Relaxed surfaces of FK2Na5 (P-3m1)

Miller indices refer to the conventional cell with roughly a = 3.9 Å, c = 22.4 Å. A slab's termination, or an adsorbate's site, needn't be the most stable one. Unless it was free, the lattice is the bulk crystal's, which may come from another functional.

A (0001) slab (1 F, 2 K and 5 Na atoms), relaxed in r2SCAN with the first 3 atoms held:
8
Lattice="3.8682 0 0 -1.9341 3.3499 0 0 0 34.402" pbc="T T F"
Na 0 0 13.873
Na 1.934 1.117 16.913
Na 0 2.233 19.967
Na 1.934 1.117 7.923
Na 0 2.233 10.863
K 1.934 1.117 23.562
F 0 0 25.1
K 0 2.233 26.638

A (01-11) slab (8 F, 16 K and 40 Na atoms), relaxed in r2SCAN with the first 22 atoms held:
64
Lattice="3.8682 0 0 0 45.3646 0 0 0 28.8128" pbc="T T F"
Na 0 8.747 12.646
Na 1.934 31.43 12.646
F 1.934 0.495 12.75
F 0 23.177 12.75
Na 1.934 14.924 12.853
Na 0 37.607 12.853
K 0 2.175 13.628
K 1.934 24.857 13.628
Na 1.934 5.892 14.202
Na 0 28.574 14.202
Na 0 12.083 14.406
Na 1.934 34.766 14.406
Na 1.934 18.275 14.611
Na 0 40.957 14.611
K 0 21.992 15.185
K 1.934 44.674 15.185
Na 1.934 9.242 15.96
Na 0 31.925 15.96
F 0 0.99 16.063
F 1.934 23.672 16.063
Na 0 15.419 16.166
Na 1.934 38.101 16.166
Na 0 11.198 8.113
Na 1.934 17.494 8.34
K 0 21.251 8.322
K 1.934 43.962 8.308
Na 0 40.242 8.387
F 0 0.006 9.485
Na 1.934 8.283 9.47
F 1.934 22.669 9.486
Na 0 14.494 9.645
Na 0 30.964 9.553
Na 1.934 37.233 9.681
K 1.934 1.703 10.079
K 0 24.373 10.074
Na 0 5.393 11.022
Na 1.934 28.077 10.998
Na 0 34.297 11.141
Na 1.934 11.617 11.193
Na 0 17.837 11.431
Na 1.934 40.533 11.455
K 1.934 21.544 11.821
K 0 44.228 11.813
K 1.934 2.621 17
K 0 25.305 16.991
Na 0 6.316 17.358
Na 1.934 29.012 17.382
Na 0 35.232 17.62
Na 1.934 12.552 17.672
Na 0 18.772 17.814
Na 1.934 41.456 17.791
K 1.934 22.476 18.739
K 0 45.146 18.734
Na 0 9.616 19.132
Na 1.934 32.355 19.168
F 1.934 1.478 19.328
Na 1.934 15.884 19.26
F 0 24.18 19.327
Na 0 38.566 19.343
Na 1.934 6.606 20.426
K 0 2.887 20.504
K 1.934 25.598 20.491
Na 0 29.355 20.473
Na 1.934 35.651 20.7

A (01-14) slab (4 F, 8 K and 20 Na atoms), relaxed in r2SCAN:
32
Lattice="3.8682 0 0 0 26.1308 0 0 0 25.6078" pbc="T T F"
Na 0 5.644 8.065
K 1.934 24.303 8.081
K 1.934 1.728 8.43
Na 0 9.408 8.4
F 0 26.071 8.585
Na 0 13.154 8.72
Na 0 16.904 9.025
Na 0 20.674 9.319
Na 1.934 7.306 10.803
Na 1.934 11.063 11.128
K 0 25.953 11.177
F 1.934 1.693 11.37
Na 1.934 14.812 11.433
K 0 3.53 11.489
Na 1.934 18.57 11.756
Na 1.934 22.304 12.03
Na 0 8.981 13.578
Na 0 12.714 13.851
K 1.934 1.623 14.119
F 0 3.461 14.238
Na 0 16.472 14.174
K 1.934 5.331 14.431
Na 0 20.221 14.48
Na 0 23.978 14.804
Na 1.934 10.61 16.288
Na 1.934 14.38 16.583
Na 1.934 18.13 16.888
F 1.934 5.213 17.023
K 0 3.426 17.178
Na 1.934 21.876 17.208
K 0 6.981 17.527
Na 1.934 25.641 17.543

A (01-13) slab (8 F, 16 K and 40 Na atoms), relaxed in r2SCAN:
64
Lattice="3.8682 0 0 0 49.1636 0 0 0 27.7888" pbc="T T F"
Na 0 10.408 8.079
K 1.934 21.38 8.728
K 0 45.983 8.702
Na 0 14.021 8.799
Na 1.934 38.638 8.854
K 0 0.322 9.416
F 0 23.083 9.422
K 1.934 24.88 9.437
F 1.934 47.688 9.401
Na 1.934 4.238 9.473
Na 0 28.82 9.498
Na 1.934 42.268 9.516
Na 0 17.655 9.561
Na 1.934 7.936 10.151
Na 0 32.549 10.197
Na 0 36.2 10.926
Na 1.934 11.634 10.968
Na 1.934 15.318 11.739
Na 0 39.924 11.726
K 0 22.706 11.987
K 1.934 47.309 11.968
Na 0 5.621 12.399
Na 1.934 18.975 12.443
F 1.934 24.536 12.383
Na 1.934 30.21 12.389
Na 0 43.573 12.425
F 0 49.13 12.379
K 1.934 1.778 12.687
K 0 26.352 12.683
Na 0 9.277 13.129
Na 1.934 33.887 13.138
Na 0 12.971 13.915
Na 1.934 37.562 13.874
Na 0 16.646 14.651
Na 1.934 41.256 14.66
K 1.934 24.181 15.106
K 0 48.755 15.102
Na 0 31.559 15.346
F 1.934 1.403 15.409
Na 1.934 6.96 15.363
Na 0 20.323 15.4
F 0 25.997 15.406
Na 1.934 44.912 15.39
K 0 3.224 15.82
K 1.934 27.827 15.802
Na 1.934 10.609 16.063
Na 0 35.215 16.05
Na 0 38.899 16.821
Na 1.934 14.333 16.863
Na 1.934 17.985 17.592
Na 0 42.597 17.638
Na 1.934 32.878 18.227
Na 0 8.265 18.273
Na 1.934 21.713 18.291
Na 0 46.295 18.316
K 1.934 1.047 18.373
F 0 2.845 18.388
K 0 25.654 18.352
F 1.934 27.45 18.367
Na 0 11.895 18.935
Na 1.934 36.512 18.99
K 1.934 4.55 19.087
K 0 29.154 19.061
Na 1.934 40.125 19.71
